Relaxed crystal structures

RbKSeO3 (P-3m1), relaxed in r2SCAN:
{"group": "P-3m1", "cell": {"a": 6.185, "c": 7.174}, "sites": [["Rb", "2d", "1/3", "2/3", 0.1507], ["K", "1a", 0, 0, 0], ["K", "1b", 0, 0, 0.5], ["Se", "2d", "1/3", "2/3", 0.6653], ["O", "6i", 0.1902, 0.8098, 0.7661]]}

K2SeO3 (P-3m1), relaxed in r2SCAN:
{"group": "P-3m1", "cell": {"a": 6.147, "c": 7.001}, "sites": [["K", "2d", "1/3", "2/3", 0.143], ["K", "1a", 0, 0, 0], ["K", "1b", 0, 0, 0.5], ["Se", "2d", "1/3", "2/3", 0.6638], ["O", "6i", 0.1901, 0.8099, 0.7686]]}

Rb2Se (Pnma), relaxed in r2SCAN:
{"group": "Pnma", "cell": {"a": 8.57, "b": 5.276, "c": 10.356}, "sites": [["Se", "4c", 0.2487, 0.25, 0.1119], ["Rb", "4c", 0.1483, 0.25, 0.4259], ["Rb", "4c", 0.0249, 0.25, 0.8263]]}

RbKSe (F-43m), relaxed in r2SCAN:
{"group": "F-43m", "cell": {"a": 7.88}, "sites": [["Rb", "4c", 0.25, 0.25, 0.25], ["K", "4d", 0.75, 0.75, 0.75], ["Se", "4a", 0, 0, 0]]}
